Relaxed surfaces of CTeHo2 (R-3m)

Miller indices refer to the conventional cell with roughly a = 3.8 Å, c = 20.7 Å. A slab's termination, or an adsorbate's site, needn't be the most stable one. Unless it was free, the lattice is the bulk crystal's, which may come from another functional.

A (10-14) slab (6 C, 12 Ho and 6 Te atoms), relaxed in r2SCAN+rVV10:
24
Lattice="3.8014 0 0 0 8.1707 0 0 0 29.6851" pbc="T T F"
Te 1.901 2.246 7.509
Ho 0 4.78 7.842
C 1.901 6.352 8.17
Ho 0 8.054 8.192
Ho 1.901 6.487 10.511
C 0 0.042 10.67
Te 0 4.05 10.667
Ho 1.901 1.684 10.841
Ho 0 0.12 13.197
C 1.901 1.782 13.44
Te 1.901 5.857 13.481
Ho 0 3.458 13.697
Ho 1.901 1.847 15.988
C 0 3.524 16.245
Te 0 7.619 16.204
Ho 1.901 5.186 16.488
Ho 0 3.622 18.844
Te 1.901 1.256 19.019
C 1.901 5.263 19.015
Ho 0 6.99 19.174
Ho 1.901 5.422 21.493
C 0 7.124 21.515
Ho 1.901 0.525 21.844
Te 0 3.059 22.176

A (10-17) slab (14 C, 28 Ho and 14 Te atoms), relaxed in r2SCAN+rVV10:
56
Lattice="7.6027 0 0 -1.9007 10.3198 0 0 0 30.729" pbc="T T F"
Te 0 6.462 7.364
Ho 1.809 4.52 8.665
Ho 5.793 4.523 8.667
C 0.002 2.939 9.142
C 3.798 2.994 9.052
Ho 1.899 1.341 9.204
Ho 5.702 1.351 9.22
Te 1.926 9.253 9.568
Te 5.676 9.257 9.564
Ho -0.001 7.089 10.551
Ho 3.803 7.146 10.759
C 1.901 5.446 10.971
C 5.701 5.445 10.97
Ho 0 3.744 11.345
Ho 3.801 3.78 11.276
Te 1.91 1.456 12.112
Te 5.692 1.468 12.13
Ho 1.891 9.536 12.861
Ho 5.712 9.543 12.858
C -0.002 7.893 13.129
C 3.803 7.876 13.082
Ho 1.881 6.205 13.338
Ho 5.721 6.209 13.347
Te 0.001 3.935 14.336
Te 3.8 3.947 14.311
Ho 1.905 1.679 15.19
Ho 5.698 1.664 15.174
C 7.592 0.001 15.361
C 1.911 10.318 15.368
Ho -0.004 8.641 15.539
Ho 3.805 8.656 15.555
Te 1.9 6.385 16.393
Te 5.704 6.373 16.418
Ho 0.019 4.115 17.391
Ho 3.783 4.111 17.382
C 1.903 2.427 17.6
C 5.7 2.444 17.647
Ho 0.01 0.784 17.868
Ho 3.792 0.777 17.871
Te -0.009 8.864 18.617
Te 3.811 8.852 18.599
Ho 1.901 6.575 19.384
Ho 5.703 6.54 19.453
C -0.001 4.873 19.758
C 3.803 4.874 19.759
Ho 5.701 3.173 19.97
Ho 1.902 3.231 20.178
Te -0.025 1.067 21.161
Te 3.828 1.063 21.165
Ho 0.001 8.979 21.525
Ho 3.802 8.969 21.509
C 1.898 7.381 21.587
C 5.706 7.325 21.677
Ho 0.091 5.8 22.064
Ho 3.711 5.796 22.062
Te 1.901 3.858 23.365
